Relaxed structures from a DFT study of interstitial C near the interface of SiO2 on the polar faces of 4H-SiC

They can include metastable forms and reference structures, such as a clean host or a free molecule. Learned potentials proposed many of the starting structures, and made any amorphous part.

A periodic cell (C92H8O63Si120, charge +2), relaxed in r2SCAN:
283
Lattice="11.0972 0 0 -0.4268 11.089 0 -0.8096 0.6209 25.9901" pbc="T T T"
C 4.082 4.626 0.485
C 3.19 7.619 0.617
C 7.974 1.038 0.734
C 4.952 1.622 0.65
C 0.992 5.291 0.723
C 6.182 6.859 0.696
C 8.316 9.006 0.739
C 2.337 10.553 0.748
C 10.871 0.1 0.764
C 1.902 2.374 0.751
C 10.029 3.044 0.774
C 7.048 3.884 0.775
C 9.203 6.055 0.805
C 0.206 8.28 0.799
C 5.319 9.807 0.781
Si 3.641 2.89 1.228
Si 2.772 5.846 1.16
Si 5.757 5.125 1.291
Si 4.896 8.078 1.332
Si 1.915 8.812 1.338
Si 7.052 10.313 1.263
Si 1.478 0.655 1.377
Si 6.613 2.171 1.354
Si 0.622 3.57 1.378
Si 8.752 4.309 1.386
Si -0.206 6.577 1.429
Si 7.877 7.306 1.365
Si 10.013 9.489 1.396
Si 4.05 11.033 1.365
Si 9.649 1.357 1.49
C 2.762 5.841 3.115
C 6.603 2.15 3.236
C 3.63 2.897 3.154
C 5.737 5.11 3.189
C 7.886 7.312 3.239
C 4.889 8.069 3.212
C 1.918 8.804 3.226
C 7.045 10.309 3.186
C 4.045 11.033 3.24
C 1.481 0.666 3.255
C 9.611 1.385 3.324
C 0.628 3.607 3.255
C 8.745 4.354 3.257
C -0.212 6.569 3.282
C 10.016 9.519 3.267
Si 5.318 3.387 3.837
Si 2.349 4.125 3.812
Si 4.457 6.34 3.817
Si 1.506 7.071 3.843
Si 6.601 8.57 3.833
Si 6.181 0.427 3.857
Si 3.195 1.179 3.851
Si 0.219 1.894 3.913
Si 8.307 2.631 3.885
Si 10.453 4.843 3.885
Si 7.446 5.591 3.853
Si 9.592 7.802 3.889
Si 3.617 9.305 3.861
Si 0.632 10.026 3.88
Si 8.735 10.749 3.894
C 5.315 3.387 5.739
C 2.346 4.131 5.727
C 7.443 5.599 5.744
C 4.457 6.348 5.723
C 1.496 7.079 5.742
C 6.592 8.569 5.734
C 6.173 0.421 5.751
C 3.188 1.178 5.756
C 0.203 1.901 5.789
C 8.3 2.636 5.766
C 10.444 4.855 5.766
C 9.587 7.811 5.77
C 3.611 9.308 5.758
C 0.626 10.034 5.774
C 8.726 10.759 5.777
Si 1.484 0.674 6.395
Si 9.58 1.401 6.379
Si 6.587 2.144 6.369
Si 3.614 2.9 6.377
Si 0.641 3.635 6.371
Si 8.728 4.367 6.367
Si 5.731 5.117 6.355
Si 2.765 5.851 6.373
Si -0.215 6.585 6.365
Si 7.865 7.332 6.359
Si 4.886 8.072 6.366
Si 1.91 8.803 6.384
Si 10.012 9.537 6.394
Si 7.016 10.282 6.389
Si 4.039 11.031 6.384
C 8.724 4.372 8.248
C 5.722 5.125 8.244
C -0.218 6.597 8.245
C 7.856 7.345 8.241
C 1.475 0.682 8.29
C 9.571 1.404 8.255
C 6.575 2.141 8.257
C 3.609 2.9 8.282
C 0.639 3.642 8.254
C 2.756 5.857 8.276
C 4.882 8.075 8.269
C 1.903 8.809 8.281
C 10.006 9.547 8.283
C 7.008 10.29 8.286
C 4.03 11.032 8.288
Si 10.03 3.123 8.838
Si 6.984 3.872 8.834
Si 9.157 6.129 8.823
Si 7.863 0.929 8.903
Si 4.876 1.665 8.928
Si 1.903 2.415 8.909
Si 4.029 4.625 8.908
Si 1.049 5.364 8.896
Si 6.158 6.844 8.889
Si 3.183 7.582 8.913
Si 0.193 8.316 8.898
Si 8.29 9.059 8.9
Si 5.303 9.795 8.918
Si 2.325 10.535 8.91
Si -0.67 11.279 8.898
C 10.033 3.118 10.704
C 6.968 3.867 10.693
C 9.151 6.14 10.678
C 7.855 0.937 10.818
C 1.892 2.429 10.823
C 4.027 4.634 10.823
C 1.043 5.371 10.808
C 6.153 6.847 10.798
C 3.18 7.592 10.833
C 0.183 8.318 10.8
C 8.283 9.064 10.806
C 5.296 9.799 10.836
C 2.313 10.543 10.81
C -0.682 11.294 10.798
C 4.864 1.668 10.867
Si 8.715 4.377 11.098
Si 1.456 0.695 11.393
Si 9.558 1.444 11.42
Si 6.588 2.181 11.442
Si 0.589 3.655 11.419
Si 5.757 5.111 11.397
Si 2.753 5.868 11.446
Si -0.268 6.582 11.39
Si 7.87 7.318 11.39
Si 1.882 8.822 11.427
Si 10 9.565 11.393
Si 7.005 10.297 11.44
Si 3.585 2.927 11.473
Si 4.888 8.076 11.472
Si 4.009 11.016 11.47
C 8.712 4.367 12.827
C 1.45 0.71 13.277
C 5.795 5.1 13.298
C -0.297 6.558 13.303
C 7.885 7.292 13.297
C 1.858 8.828 13.328
C 9.997 9.585 13.278
C 6.999 10.298 13.346
C 9.538 1.473 13.394
C 6.595 2.193 13.394
C 3.558 2.957 13.441
C 0.543 3.675 13.368
C 2.767 5.889 13.362
C 4.899 8.073 13.444
C 3.998 11.003 13.414
Si 10.171 4.823 13.844
Si 7.618 5.461 13.811
Si 9.582 7.833 13.845
Si 3.159 1.195 13.912
Si 0.158 1.943 13.875
Si 8.328 2.905 13.872
Si 4.532 6.312 13.948
Si 1.402 7.093 13.905
Si 0.587 10.07 13.889
Si 8.705 10.8 13.932
Si 6.149 0.448 13.966
Si 5.319 3.426 13.957
Si 2.22 4.231 14.012
Si 6.648 8.543 13.978
Si 3.54 9.24 14.052
C 8.707 4.419 15.156
H 1.262 7.16 15.358
O 9.55 7.97 15.481
O 6.003 0.445 15.602
O 2.928 1.141 15.58
O 0.294 1.8 15.557
O 5.415 3.58 15.613
O 1.956 4.55 15.647
O 4.734 6.143 15.604
O 6.984 8.572 15.619
O 0.626 10.319 15.587
O 8.718 10.541 15.58
O 3.304 8.982 15.702
Si 1.429 0.74 15.983
Si 8.489 9.015 16.131
H 8.697 4.454 16.244
Si 5.114 4.864 16.538
H 10.17 1.605 16.953
Si 2.35 5.196 17.075
Si 6.223 0.659 17.155
O 2.362 6.822 17.226
Si 3.074 8.302 17.154
O 7.345 1.784 17.408
O 3.794 4.578 17.45
O 1.542 1.194 17.663
O 6.2 5.102 17.718
O 8.781 8.908 17.701
O 6.144 10.323 17.839
O 4.85 1.251 17.898
O 9.937 1.394 17.869
O 4.514 8.168 17.863
O 2.186 9.346 18.116
O 1.445 4.505 18.269
Si 8.582 2.07 18.414
O 8.778 3.677 18.555
Si 5.646 9.004 18.642
C 2.173 0.98 18.692
O 8.905 6.378 18.738
Si 8.43 7.919 18.921
O 6.816 7.97 19.028
O 2.742 2.154 19.244
Si 4.584 1.988 19.292
Si 5.78 4.937 19.302
Si 1.705 10.191 19.394
Si 8.652 4.976 19.516
O 5.137 3.429 19.551
Si 1.7 3.688 19.613
O 0.154 10.087 19.744
O 8.164 1.364 19.811
H 4.807 5.909 19.779
O 5.037 9.538 20.024
O 0.398 2.933 20.135
O 7.155 4.998 20.144
O 9.137 8.535 20.225
O 4.763 1.003 20.513
O 9.739 4.82 20.703
O 2.627 10.147 20.704
O 2.435 4.477 20.807
Si -0.978 9.632 20.865
Si 4.202 10.518 20.949
Si 8.68 1.089 21.322
Si -0.576 3.557 21.338
O 9.267 10.912 21.339
O 1.091 6.582 21.711
O 9.518 2.401 21.758
O -0.156 8.934 22.055
Si 1.695 5.144 22.162
O 7.38 0.894 22.257
O 4.783 10.436 22.416
O 0.457 4.11 22.462
Si 0.261 7.54 22.751
O 10.015 6.731 23.179
Si 5.736 11.49 23.221
O 2.61 5.399 23.444
O 5.196 1.511 23.803
O 1.235 7.828 24.003
O 8.865 4.437 24.077
O 4.221 3.683 24.237
O 9.739 1.997 24.315
O 5.111 6.005 24.288
O 3.97 8.195 24.263
O 6.691 8.285 24.266
O 2.37 10.098 24.302
O 8.787 10.313 24.341
O 0.026 11.268 24.309
O 2.648 1.586 24.359
Si 9.604 5.856 24.477
O 6.297 10.741 24.5
Si 3.742 5.151 24.607
Si 4.103 2.191 24.77
Si 5.351 7.523 24.824
Si 2.473 8.552 24.765
Si 7.399 9.639 24.899
Si 1.519 11.321 24.901
Si 9.661 11.607 24.899
Si 8.799 3.111 25.048
O 7.419 2.173 25.322
O -0.074 5.663 25.279
O 8.553 6.752 25.336
H 1.007 3.005 25.646
H 6.271 4.486 25.671
H -0.634 8.865 25.693
H 4.461 10.435 25.68

A periodic cell (C92H8O63Si120, charge +2), relaxed in r2SCAN:
283
Lattice="11.0972 0 0 -0.4268 11.089 0 -0.8096 0.6209 25.9901" pbc="T T T"
C 4.049 4.635 0.505
C 4.917 1.643 0.641
C 3.167 7.626 0.625
C 10.844 0.11 0.749
C 7.957 1.034 0.723
C 0.962 5.303 0.719
C 6.149 6.858 0.685
C 8.261 9.027 0.671
C 2.311 10.556 0.747
C 1.881 2.381 0.751
C 10.008 3.051 0.775
C 7.03 3.887 0.762
C 9.168 6.063 0.828
C 0.175 8.285 0.793
C 5.301 9.816 0.771
Si 3.616 2.9 1.234
Si 2.747 5.854 1.164
Si 6.593 2.172 1.328
Si 5.734 5.126 1.281
Si 7.844 7.321 1.34
Si 4.876 8.084 1.322
Si 1.889 8.816 1.334
Si 7.03 10.318 1.263
Si 4.029 11.041 1.347
Si 1.454 0.658 1.365
Si 0.602 3.577 1.372
Si 8.731 4.312 1.39
Si -0.232 6.584 1.429
Si 9.974 9.496 1.356
Si 9.629 1.362 1.483
C 2.756 5.838 3.119
C 1.474 0.662 3.249
C 6.602 2.144 3.221
C 3.625 2.894 3.159
C 5.736 5.105 3.184
C 7.879 7.316 3.226
C 4.886 8.067 3.208
C 1.91 8.799 3.224
C 10.004 9.515 3.244
C 7.041 10.305 3.183
C 4.041 11.031 3.229
C 9.609 1.382 3.32
C 0.625 3.604 3.253
C 8.741 4.347 3.261
C -0.216 6.566 3.283
Si 6.179 0.423 3.845
Si 3.192 1.172 3.842
Si 5.319 3.38 3.828
Si 2.348 4.121 3.81
Si 7.446 5.588 3.841
Si 4.457 6.334 3.809
Si 1.504 7.066 3.839
Si 6.599 8.565 3.826
Si 3.615 9.3 3.849
Si 0.219 1.889 3.906
Si 8.307 2.624 3.879
Si 10.453 4.837 3.88
Si 9.588 7.799 3.875
Si 0.625 10.02 3.863
Si 8.736 10.744 3.884
C 6.19 0.408 5.744
C 5.334 3.371 5.735
C 2.362 4.117 5.727
C 7.461 5.587 5.739
C 4.474 6.333 5.72
C 1.513 7.064 5.741
C 6.609 8.557 5.73
C 3.203 1.163 5.751
C 0.221 1.888 5.787
C 8.317 2.621 5.765
C 10.462 4.84 5.764
C 9.604 7.799 5.763
C 3.627 9.294 5.75
C 0.641 10.02 5.764
C 8.745 10.746 5.771
Si 5.751 5.102 6.346
Si 7.886 7.318 6.35
Si 1.502 0.658 6.386
Si 9.602 1.385 6.373
Si 6.608 2.128 6.363
Si 3.634 2.884 6.368
Si 0.66 3.619 6.367
Si 8.749 4.351 6.359
Si 2.784 5.835 6.367
Si -0.196 6.57 6.358
Si 4.906 8.056 6.355
Si 1.929 8.789 6.373
Si 10.033 9.523 6.384
Si 7.038 10.268 6.38
Si 4.059 11.016 6.371
C 8.762 4.346 8.246
C 5.758 5.101 8.24
C -0.182 6.572 8.242
C 7.894 7.32 8.234
C 1.512 0.658 8.289
C 9.612 1.379 8.256
C 6.615 2.117 8.256
C 3.646 2.875 8.281
C 0.675 3.617 8.255
C 2.791 5.831 8.276
C 4.918 8.051 8.261
C 1.939 8.786 8.274
C 10.047 9.526 8.278
C 7.05 10.269 8.283
C 4.068 11.009 8.28
Si 10.071 3.096 8.84
Si 7.027 3.85 8.827
Si 9.195 6.102 8.818
Si 7.911 0.908 8.902
Si 4.919 1.64 8.915
Si 1.942 2.39 8.904
Si 4.068 4.6 8.9
Si 1.085 5.337 8.896
Si 6.198 6.82 8.878
Si 3.222 7.554 8.902
Si 0.232 8.289 8.889
Si 8.336 9.031 8.887
Si 5.346 9.769 8.9
Si 2.367 10.51 8.896
Si -0.628 11.254 8.899
C 10.092 3.081 10.712
C 7.027 3.841 10.688
C 9.203 6.104 10.675
C 7.926 0.911 10.826
C 1.949 2.395 10.829
C 4.082 4.6 10.827
C 1.092 5.33 10.816
C 6.209 6.816 10.79
C 3.236 7.553 10.821
C 0.241 8.28 10.791
C 8.352 9.025 10.788
C 5.363 9.763 10.818
C 2.377 10.508 10.804
C -0.617 11.259 10.815
C 4.927 1.635 10.865
Si 8.775 4.342 11.103
Si 1.526 0.66 11.387
Si 6.657 2.16 11.433
Si 0.642 3.613 11.438
Si 5.817 5.082 11.392
Si 2.801 5.83 11.444
Si -0.218 6.547 11.389
Si 7.929 7.284 11.383
Si 1.942 8.78 11.409
Si 10.065 9.521 11.396
Si 7.085 10.256 11.409
Si 4.082 10.973 11.435
Si 9.636 1.414 11.45
Si 3.647 2.891 11.454
Si 4.944 8.042 11.454
C 8.783 4.322 12.834
C 1.556 0.66 13.306
C 5.86 5.068 13.292
C -0.242 6.517 13.301
C 7.951 7.255 13.29
C 1.933 8.78 13.299
C 10.083 9.538 13.282
C 7.102 10.244 13.289
C 6.674 2.171 13.381
C 0.61 3.616 13.399
C 2.825 5.841 13.361
C 4.965 8.036 13.413
C 4.105 10.947 13.418
C 9.653 1.433 13.46
C 3.632 2.91 13.486
Si 3.272 1.132 13.757
Si 7.687 5.427 13.81
Si 6.293 0.402 13.884
Si 8.418 2.866 13.896
Si 10.238 4.783 13.853
Si 4.59 6.284 13.928
Si 1.459 7.052 13.888
Si 9.644 7.793 13.868
Si 0.679 10.015 13.884
Si 8.795 10.75 13.939
Si 0.293 1.883 13.991
Si 5.405 3.407 13.973
Si 2.271 4.192 14.039
Si 6.712 8.505 13.954
Si 3.602 9.166 14.048
C 8.765 4.396 15.164
H 1.292 7.143 15.33
O 9.574 7.911 15.508
O 5.965 11.443 15.504
O 5.449 3.599 15.633
O 4.774 6.157 15.571
O 7.01 8.548 15.595
O 0.769 10.226 15.55
O 8.803 10.467 15.566
O 0.625 1.724 15.661
O 1.999 4.441 15.662
O 3.345 8.908 15.683
O 3.216 0.85 15.943
Si 8.508 8.97 16.142
Si 1.448 0.512 16.337
H 8.753 4.445 16.252
Si 5.138 4.917 16.547
C 4.138 1.192 16.856
Si 6.015 0.579 17.014
Si 2.323 5.102 17.111
O 2.275 6.718 17.123
Si 2.974 8.186 17.116
H 10.123 2.223 17.23
O 9.326 1.701 17.352
O 3.824 4.613 17.449
O 6.756 1.844 17.662
O 3.741 2.043 17.676
O 6.185 5.257 17.725
O 8.696 8.95 17.726
O 5.72 10.301 17.822
O 4.387 8.01 17.869
O 1.06 11.501 17.926
O 2.014 9.138 18.027
O 1.448 4.459 18.311
Si 8.198 2.219 18.381
O 8.443 3.797 18.652
Si 5.399 8.948 18.681
O 8.801 6.486 18.764
Si 8.292 8.01 18.976
O 6.677 8.061 19.035
Si 1.349 10.255 18.997
Si 4.23 2.365 19.33
Si 5.684 5.118 19.303
O 5.242 3.552 19.524
Si 8.473 5.128 19.596
O 8.146 1.38 19.747
H 4.615 6.02 19.702
O -0.065 9.935 19.662
O 4.884 0.987 19.776
O 2.743 2.591 19.822
Si 1.656 3.795 19.785
O 4.714 9.44 20.044
O 0.245 3.151 20.211
O 6.993 5.313 20.226
O 2.38 10.631 20.195
O 8.887 8.638 20.326
Si 3.957 10.742 20.593
O 9.548 4.968 20.774
O 2.232 4.828 20.89
Si 9.967 9.707 20.875
Si 8.593 1.2 21.288
O 9.21 11.053 21.336
Si -0.728 3.72 21.396
O 9.342 2.549 21.767
O 0.942 6.811 21.805
O -0.352 9.095 22.139
O 4.401 10.921 22.114
O 7.249 0.98 22.163
Si 1.514 5.363 22.248
O 0.27 4.318 22.543
Si 0.095 7.722 22.837
Si 5.559 11.584 23.064
O 9.881 6.853 23.244
O 2.45 5.574 23.542
O 5.217 1.619 23.886
O 8.821 4.456 24.084
O 1.074 7.987 24.097
O 3.996 3.712 24.181
O 6.091 10.602 24.206
O 9.793 2.045 24.305
O 5.04 5.98 24.295
O 3.911 8.172 24.251
O 6.658 8.233 24.26
O 2.403 10.128 24.324
O 8.654 10.415 24.302
O -0.018 11.203 24.327
O 2.591 1.579 24.354
Si 9.548 5.881 24.489
Si 3.627 5.193 24.61
Si 4.023 2.232 24.76
Si 5.301 7.502 24.806
Si 2.429 8.575 24.774
Si 7.276 9.675 24.802
Si 1.484 11.31 24.896
Si 9.621 11.628 24.876
Si 8.806 3.118 25.039
O 7.472 2.107 25.311
O -0.12 5.681 25.277
O 8.491 6.738 25.37
H 0.994 3.014 25.646
H 6.26 4.502 25.657
H -0.647 8.856 25.689
H 4.461 10.447 25.668

A periodic cell (C92H8O63Si120, charge +2), relaxed in r2SCAN:
283
Lattice="11.0972 0 0 -0.4268 11.089 0 -0.8096 0.6209 25.9901" pbc="T T T"
C 4.068 4.626 0.506
C 4.936 1.626 0.629
C 3.18 7.621 0.631
C 7.962 1.033 0.724
C 1.888 2.375 0.75
C 0.973 5.297 0.721
C 6.163 6.856 0.697
C 8.28 9.018 0.698
C 2.32 10.552 0.748
C 10.853 0.103 0.757
C 10.013 3.047 0.774
C 7.036 3.883 0.772
C 9.18 6.057 0.824
C 0.185 8.281 0.798
C 5.307 9.807 0.778
Si 3.627 2.889 1.226
Si 2.757 5.847 1.164
Si 6.599 2.167 1.337
Si 5.744 5.122 1.293
Si 4.884 8.078 1.334
Si 1.898 8.811 1.338
Si 7.036 10.313 1.264
Si 1.462 0.654 1.37
Si 0.607 3.572 1.373
Si 8.738 4.309 1.392
Si -0.224 6.578 1.432
Si 7.856 7.313 1.355
Si 9.987 9.491 1.373
Si 4.036 11.034 1.351
Si 9.634 1.358 1.484
C 2.752 5.834 3.119
C 6.595 2.141 3.226
C 3.622 2.888 3.154
C 5.731 5.103 3.192
C 7.877 7.311 3.235
C 4.881 8.063 3.215
C 1.906 8.797 3.227
C 7.036 10.303 3.185
C 4.036 11.028 3.232
C 1.47 0.659 3.252
C 9.603 1.379 3.321
C 0.62 3.601 3.253
C 8.737 4.345 3.262
C -0.22 6.563 3.285
C 10.002 9.512 3.254
Si 6.172 0.42 3.849
Si 3.186 1.169 3.846
Si 5.311 3.377 3.832
Si 2.342 4.116 3.81
Si 7.44 5.585 3.849
Si 4.45 6.332 3.815
Si 1.499 7.063 3.843
Si 6.593 8.563 3.831
Si 0.212 1.887 3.909
Si 8.299 2.622 3.881
Si 10.447 4.835 3.884
Si 9.584 7.795 3.882
Si 3.608 9.298 3.856
Si 0.621 10.018 3.871
Si 8.728 10.742 3.888
C 6.17 0.407 5.747
C 5.314 3.37 5.737
C 2.344 4.116 5.728
C 7.443 5.585 5.743
C 4.455 6.333 5.724
C 1.495 7.064 5.744
C 6.591 8.555 5.734
C 3.185 1.163 5.754
C 0.202 1.887 5.788
C 8.298 2.62 5.765
C 10.445 4.84 5.767
C 9.586 7.798 5.768
C 3.608 9.294 5.755
C 0.623 10.021 5.77
C 8.725 10.745 5.774
Si 5.73 5.101 6.349
Si 1.483 0.659 6.393
Si 9.581 1.386 6.374
Si 6.586 2.128 6.365
Si 3.613 2.884 6.374
Si 0.641 3.619 6.371
Si 8.73 4.35 6.362
Si 2.764 5.834 6.371
Si -0.214 6.57 6.364
Si 7.866 7.316 6.353
Si 4.885 8.056 6.36
Si 1.908 8.789 6.381
Si 10.013 9.523 6.387
Si 7.016 10.268 6.383
Si 4.037 11.016 6.378
C 8.733 4.347 8.248
C 5.727 5.102 8.24
C -0.21 6.575 8.249
C 7.863 7.32 8.236
C 1.48 0.662 8.293
C 9.579 1.382 8.256
C 6.582 2.119 8.256
C 3.613 2.877 8.282
C 0.645 3.619 8.258
C 2.76 5.833 8.278
C 4.886 8.053 8.264
C 1.906 8.789 8.283
C 10.014 9.528 8.28
C 7.015 10.269 8.284
C 4.034 11.012 8.284
Si 10.04 3.098 8.841
Si 6.994 3.851 8.826
Si 9.165 6.103 8.817
Si 7.874 0.909 8.897
Si 4.882 1.643 8.924
Si 1.91 2.393 8.916
Si 4.034 4.6 8.907
Si 1.054 5.337 8.902
Si 6.163 6.82 8.877
Si 3.187 7.556 8.908
Si 0.197 8.295 8.898
Si 8.3 9.034 8.884
Si 5.306 9.773 8.906
Si 2.332 10.515 8.91
Si -0.663 11.258 8.897
C 10.051 3.085 10.716
C 6.986 3.844 10.684
C 9.167 6.107 10.673
C 7.876 0.909 10.821
C 1.906 2.4 10.835
C 4.038 4.602 10.826
C 1.053 5.332 10.822
C 6.166 6.817 10.787
C 3.188 7.558 10.826
C 0.19 8.293 10.809
C 8.301 9.028 10.787
C 5.306 9.771 10.825
C 2.326 10.517 10.813
C -0.669 11.267 10.805
C 4.878 1.642 10.864
Si 8.732 4.346 11.098
Si 1.471 0.669 11.409
Si 9.582 1.417 11.43
Si 6.603 2.162 11.424
Si 5.769 5.08 11.388
Si -0.253 6.549 11.391
Si 7.885 7.281 11.366
Si 1.897 8.792 11.423
Si 10.005 9.542 11.39
Si 7.024 10.255 11.397
Si 3.6 2.896 11.489
Si 0.604 3.612 11.453
Si 2.763 5.833 11.451
Si 4.897 8.043 11.451
Si 4.023 10.992 11.467
C 8.741 4.331 12.828
C 1.468 0.669 13.28
C 5.814 5.064 13.287
C -0.277 6.524 13.304
C 7.909 7.249 13.274
C 1.877 8.791 13.312
C 9.999 9.565 13.311
C 7.025 10.235 13.298
C 6.619 2.172 13.36
C 0.559 3.616 13.426
C 2.779 5.848 13.368
C 4.914 8.032 13.413
C 4.028 10.978 13.423
C 9.57 1.444 13.465
C 3.58 2.916 13.468
Si 7.633 5.423 13.8
Si 9.601 7.796 13.815
Si 6.195 0.416 13.877
Si 3.157 1.15 13.949
Si 8.345 2.883 13.88
Si 10.193 4.785 13.859
Si 4.544 6.273 13.93
Si 1.426 7.063 13.912
Si 6.659 8.474 13.929
Si 0.622 10.04 13.9
Si 8.695 10.78 13.866
Si 0.222 1.871 14.008
Si 5.344 3.392 13.964
Si 2.242 4.189 14.047
Si 3.563 9.208 14.032
C 8.709 4.402 15.158
H 1.276 7.133 15.366
O 6.363 0.394 15.509
O 9.591 7.963 15.457
O 2.932 1.052 15.589
O 5.504 3.563 15.626
O 4.769 6.113 15.573
O 6.996 8.445 15.59
O 0.639 10.205 15.558
O 0.404 1.648 15.685
O 1.994 4.486 15.676
O 3.352 8.959 15.661
O 8.437 10.542 15.749
Si 1.518 0.538 16.223
H 8.685 4.439 16.245
Si 8.469 8.836 16.174
Si 5.164 4.866 16.532
Si 7.078 11.282 16.591
Si 2.409 5.134 17.104
O 2.568 6.743 17.135
Si 3.151 8.26 17.118
O 7.861 1.628 17.202
O 4.658 0.585 17.338
H -0.455 1.919 17.276
O 3.862 4.475 17.435
O 6.234 5.267 17.68
O 8.868 8.847 17.706
O 6.582 10.231 17.686
O 4.64 8.291 17.764
O 1.293 11.497 17.823
C 4.643 1.55 17.897
O 10.28 1.68 18.143
O 2.134 9.081 18.077
O 1.463 4.637 18.327
Si 8.786 2.164 18.457
Si 5.783 9.091 18.548
O 8.668 3.776 18.606
O 9.037 6.443 18.735
Si 1.534 10.312 18.939
Si 8.492 7.942 18.995
O 6.866 8.008 19.063
Si 5.849 5.287 19.285
O 2.828 2.672 19.482
Si 4.393 2.551 19.561
Si 8.678 5.092 19.564
O 5.325 3.784 19.679
Si 1.721 3.853 19.723
H 4.825 6.253 19.656
O 0.145 10.041 19.696
O 8.201 1.423 19.765
O 5.122 9.884 19.766
O 2.639 10.684 20.094
O 0.386 3.139 20.24
O 7.198 5.381 20.151
O 4.97 1.311 20.349
O 9.127 8.607 20.294
Si 4.162 10.822 20.632
O 9.68 4.92 20.8
O 2.358 4.76 20.912
Si -0.946 9.726 20.86
Si 8.674 1.163 21.302
O 9.293 11.018 21.305
Si -0.604 3.669 21.427
O 9.463 2.496 21.774
O 1.002 6.747 21.801
O -0.207 9.085 22.135
O 7.34 0.915 22.187
O 4.589 10.638 22.161
Si 1.606 5.316 22.257
O 0.38 4.263 22.581
Si 0.166 7.684 22.827
Si 5.637 11.512 23.085
O 9.927 6.848 23.233
O 2.53 5.552 23.546
O 5.183 1.558 23.776
O 8.844 4.455 24.077
O 1.129 7.932 24.098
O 4.089 3.698 24.194
O 9.768 2.028 24.315
O 5.089 5.983 24.308
O 3.94 8.175 24.264
O 6.675 8.249 24.264
O 2.402 10.118 24.323
O 8.704 10.378 24.318
O 6.162 10.652 24.317
O -0.001 11.227 24.323
O 2.611 1.581 24.351
Si 9.569 5.884 24.482
Si 3.69 5.175 24.626
Si 4.063 2.204 24.738
Si 5.327 7.508 24.822
Si 2.455 8.568 24.783
Si 7.324 9.66 24.841
Si 1.499 11.313 24.898
Si 9.636 11.62 24.888
Si 8.798 3.121 25.04
O 7.439 2.14 25.309
O -0.106 5.676 25.278
O 8.508 6.741 25.362
H 0.996 3.006 25.644
H 6.263 4.497 25.668
H -0.645 8.856 25.693
H 4.462 10.434 25.676
